Relaxed structures from a DFT study of SOCl2 adsorbed on a free monolayer of MoS2

They can include metastable forms and reference structures, such as a clean host or a free molecule. Learned potentials proposed many of the starting structures, and made any amorphous part.

A slab (Cl2Mo16OS33), relaxed in r2SCAN+rVV10 with the first atom held:
52
Lattice="12.6927 0 0 -6.3464 10.9922 0 0 0 24" pbc="T T F"
S 1.587 0.916 5
S 4.76 0.915 5.003
S 7.934 0.916 5
S 11.107 0.915 5.001
S 0.001 3.664 5.002
S 3.174 3.663 5.003
S 6.347 3.663 5.003
S 9.52 3.664 5.002
S -1.586 6.411 5.002
S 1.588 6.411 5.003
S 4.76 6.411 5.004
S 7.933 6.411 5.002
S -3.172 9.16 5.003
S 0.001 9.159 5.004
S 3.174 9.159 5.002
S 6.346 9.159 5.002
Mo 0 1.832 6.556
Mo 3.172 1.831 6.557
Mo 6.349 1.831 6.557
Mo 9.521 1.832 6.556
Mo -1.586 4.58 6.558
Mo 1.587 4.579 6.558
Mo 4.761 4.578 6.559
Mo 7.933 4.579 6.558
Mo -3.172 7.325 6.557
Mo 0 7.325 6.557
Mo 3.174 7.327 6.559
Mo 6.347 7.327 6.558
Mo -4.761 10.078 6.556
Mo -1.586 10.075 6.559
Mo 1.589 10.077 6.557
Mo 4.76 10.076 6.557
S 1.584 0.917 8.112
S 4.761 0.919 8.111
S 7.937 0.917 8.112
S 11.107 0.916 8.112
S 0 3.663 8.113
S 3.173 3.662 8.115
S 6.348 3.662 8.114
S 9.521 3.663 8.113
S -1.586 6.411 8.114
S 1.587 6.41 8.114
S 4.761 6.411 8.114
S 7.934 6.41 8.114
S -3.177 9.157 8.11
S 0.005 9.157 8.11
S 3.174 9.16 8.114
S 6.346 9.16 8.113
S -1.591 10.013 10.93
Cl 3.181 0.241 11.601
Cl 6.359 0.209 11.589
O -1.6 8.812 11.719

A slab (Cl2Mo16OS33), relaxed in r2SCAN+rVV10 with the first atom held:
52
Lattice="12.6927 0 0 -6.3464 10.9922 0 0 0 24" pbc="T T F"
S 1.587 0.916 5
S 4.762 0.915 4.996
S 7.933 0.916 4.996
S 11.108 0.916 4.999
S 0 3.663 4.997
S 3.174 3.665 4.994
S 6.348 3.664 4.996
S 9.52 3.664 4.996
S -1.587 6.413 4.997
S 1.586 6.413 4.996
S 4.76 6.412 4.994
S 7.935 6.412 4.996
S -3.174 9.161 4.999
S 0 9.161 4.997
S 3.174 9.161 4.997
S 6.347 9.161 5
Mo 0.001 1.834 6.555
Mo 3.177 1.834 6.55
Mo 6.348 1.832 6.552
Mo 9.518 1.833 6.551
Mo -1.586 4.58 6.552
Mo 1.587 4.58 6.551
Mo 4.761 4.58 6.551
Mo 7.934 4.58 6.552
Mo -3.173 7.328 6.554
Mo 0 7.328 6.552
Mo 3.174 7.328 6.551
Mo 6.347 7.324 6.55
Mo -4.759 10.076 6.556
Mo -1.586 10.077 6.554
Mo 1.587 10.076 6.552
Mo 4.759 10.075 6.555
S 1.594 0.922 8.106
S 4.762 0.917 8.108
S 7.933 0.916 8.108
S 11.101 0.919 8.106
S 0.001 3.668 8.108
S 3.175 3.666 8.107
S 6.347 3.664 8.107
S 9.52 3.664 8.108
S -1.586 6.412 8.108
S 1.588 6.412 8.107
S 4.76 6.411 8.107
S 7.933 6.41 8.108
S -3.172 9.16 8.111
S 0.001 9.16 8.108
S 3.171 9.158 8.108
S 6.346 9.152 8.106
S -6.288 10.955 10.942
Cl -0.226 1.953 11.552
Cl 4.552 10.178 11.555
O -5.27 10.379 11.777

A slab (Cl2Mo16OS33), relaxed in r2SCAN+rVV10 with the first atom held:
52
Lattice="12.6927 0 0 -6.3464 10.9922 0 0 0 24" pbc="T T F"
S 1.587 0.916 5
S 4.758 0.916 5
S 7.933 0.916 5.004
S 11.106 0.916 5.005
S 0 3.667 5.001
S 3.173 3.665 5.001
S 6.346 3.667 5.001
S 9.52 3.664 5.004
S -1.587 6.412 5.004
S 1.586 6.413 5.002
S 4.76 6.413 5.002
S 7.934 6.412 5.003
S -3.173 9.16 5.003
S 0.001 9.161 5.004
S 3.173 9.162 5.005
S 6.345 9.161 5.003
Mo 0.004 1.835 6.555
Mo 3.173 1.833 6.556
Mo 6.342 1.835 6.555
Mo 9.519 1.834 6.561
Mo -1.587 4.58 6.559
Mo 1.587 4.581 6.557
Mo 4.76 4.581 6.557
Mo 7.933 4.58 6.559
Mo -3.173 7.329 6.559
Mo 0 7.329 6.559
Mo 3.173 7.327 6.557
Mo 6.346 7.328 6.558
Mo -4.76 10.077 6.557
Mo -1.587 10.077 6.558
Mo 1.586 10.076 6.561
Mo 4.761 10.076 6.561
S 1.588 0.917 8.113
S 4.758 0.918 8.113
S 7.924 0.92 8.109
S 11.115 0.921 8.108
S 0.002 3.665 8.113
S 3.173 3.665 8.112
S 6.344 3.665 8.113
S 9.519 3.666 8.117
S -1.587 6.412 8.115
S 1.587 6.412 8.114
S 4.76 6.412 8.114
S 7.933 6.412 8.114
S -3.173 9.161 8.114
S -0.002 9.16 8.116
S 3.173 9.155 8.114
S 6.349 9.159 8.114
S 9.55 0.232 10.904
O 9.557 1.508 11.567
Cl 4.849 10.121 11.607
Cl 1.669 10.068 11.753
